Relaxed surfaces of V9Nb16Si6Cr12Bi2Cs (P-6m2)

Miller indices refer to the conventional cell with roughly a = 4.9 Å, c = 36.3 Å. A slab's termination, or an adsorbate's site, needn't be the most stable one. Unless it was free, the lattice is the bulk crystal's, which may come from another functional.

A (0001) slab (4 Bi, 24 Cr, 2 Cs, 32 Nb, 12 Si and 18 V atoms), relaxed in r2SCAN:
92
Lattice="4.8759 0 0 0 8.4453 0 0 0 52.6764" pbc="T T F"
Cs 2.438 7.016 8.41
Bi 0 0.005 11.165
Bi 2.438 4.216 11.166
Nb 2.438 1.415 11.706
Nb 0 5.623 11.706
Nb 0 2.812 12.477
Nb 2.438 7.043 12.5
Cr 1.214 0.704 13.905
Cr 3.662 0.704 13.905
Cr 2.438 2.809 13.894
Cr 1.218 4.925 13.894
Cr 3.658 4.925 13.894
Cr 0 7.048 13.905
Nb 0 2.816 15.421
Nb 2.438 7.039 15.426
Si 0 0.001 15.948
Si 2.438 4.222 15.934
Nb 0 5.632 16.448
Nb 2.438 1.407 16.451
V 0 1.438 18.062
V 1.194 3.506 18.058
V 3.682 3.506 18.058
V 2.438 5.658 18.058
V 1.244 7.727 18.062
V 3.632 7.727 18.062
Nb 2.438 1.409 19.662
Nb 0 5.63 19.661
Si 0 0.001 20.18
Si 2.438 4.223 20.178
Nb 0 2.816 20.7
Nb 2.438 7.038 20.7
Cr 1.256 0.726 22.199
Cr 3.62 0.726 22.199
Cr 2.438 2.773 22.198
Cr 1.182 4.948 22.199
Cr 3.694 4.948 22.199
Cr 0 6.995 22.199
Nb 0 2.816 23.696
Nb 2.438 7.038 23.696
Si 0 0 24.219
Si 2.438 4.223 24.219
Nb 2.438 1.408 24.733
Nb 0 5.631 24.733
V 0 1.437 26.338
V 1.194 3.505 26.338
V 3.681 3.505 26.338
V 2.438 5.659 26.338
V 1.244 7.728 26.338
V 3.632 7.728 26.338
Nb 2.438 1.408 27.943
Nb 0 5.631 27.943
Si 0 0 28.457
Si 2.438 4.223 28.457
Nb 0 2.816 28.981
Nb 2.438 7.039 28.981
Cr 1.256 0.726 30.478
Cr 3.62 0.726 30.478
Cr 2.438 2.773 30.478
Cr 1.182 4.949 30.478
Cr 3.694 4.949 30.478
Cr 0 6.996 30.478
Nb 0 2.816 31.976
Nb 2.438 7.039 31.977
Si 0 0.001 32.498
Si 2.438 4.223 32.497
Nb 2.438 1.408 33.015
Nb 0 5.631 33.015
V 0 1.436 34.618
V 1.194 3.504 34.614
V 3.682 3.504 34.614
V 2.438 5.66 34.615
V 1.244 7.729 34.618
V 3.632 7.729 34.618
Nb 2.438 1.41 36.228
Nb 0 5.63 36.225
Si 0 -0.001 36.743
Si 2.438 4.224 36.729
Nb 0 2.816 37.251
Nb 2.438 7.039 37.256
Cr 1.22 0.703 38.783
Cr 3.656 0.703 38.783
Cr 2.438 2.825 38.771
Cr 1.224 4.926 38.771
Cr 3.652 4.926 38.771
Cr 0 7.032 38.782
Nb 0 2.82 40.176
Nb 2.438 7.034 40.2
Nb 2.438 1.401 40.97
Nb 0 5.638 40.97
Bi 2.438 4.227 41.511
Bi 0 8.439 41.511
Cs 0 2.794 44.267

A (0001) slab with Bi4Cs beyond the crystal's formula (6 Bi, 12 Cr, 2 Cs, 16 Nb, 6 Si and 9 V atoms), relaxed in r2SCAN:
51
Lattice="4.8759 0 0 -2.438 4.2227 0 0 0 59.7263" pbc="T T F"
Bi 2.438 1.408 7.708
Bi 0 0 9.029
Cs 0 2.815 11.631
Bi 0 0 14.684
Nb 2.438 1.408 15.238
Nb 0 2.815 16.016
Cr 1.216 0.702 17.426
Cr 3.66 0.702 17.426
Cr 2.438 2.818 17.426
Nb 0 2.815 18.949
Si 0 0 19.467
Nb 2.438 1.408 19.975
V 0 1.436 21.586
V -1.194 3.505 21.586
V 1.194 3.505 21.586
Nb 2.438 1.408 23.187
Si 0 0 23.704
Nb 0 2.815 24.226
Cr 1.256 0.725 25.724
Cr 3.62 0.725 25.724
Cr 2.438 2.772 25.724
Nb 0 2.815 27.221
Si 0 0 27.744
Nb 2.438 1.408 28.258
V 0 1.436 29.863
V -1.194 3.505 29.863
V 1.194 3.505 29.863
Nb 2.438 1.408 31.468
Si 0 0 31.982
Nb 0 2.815 32.505
Cr 1.256 0.725 34.002
Cr 3.62 0.725 34.002
Cr 2.438 2.772 34.002
Nb 0 2.815 35.501
Si 0 0 36.022
Nb 2.438 1.408 36.539
V 0 1.436 38.14
V -1.194 3.505 38.14
V 1.194 3.505 38.14
Nb 2.438 1.408 39.751
Si 0 0 40.26
Nb 0 2.815 40.777
Cr 1.216 0.702 42.3
Cr 3.66 0.702 42.3
Cr 2.438 2.818 42.3
Nb 0 2.815 43.71
Nb 2.438 1.408 44.488
Bi 0 0 45.042
Cs 0 2.815 48.095
Bi 0 0 50.698
Bi 2.438 1.408 52.019
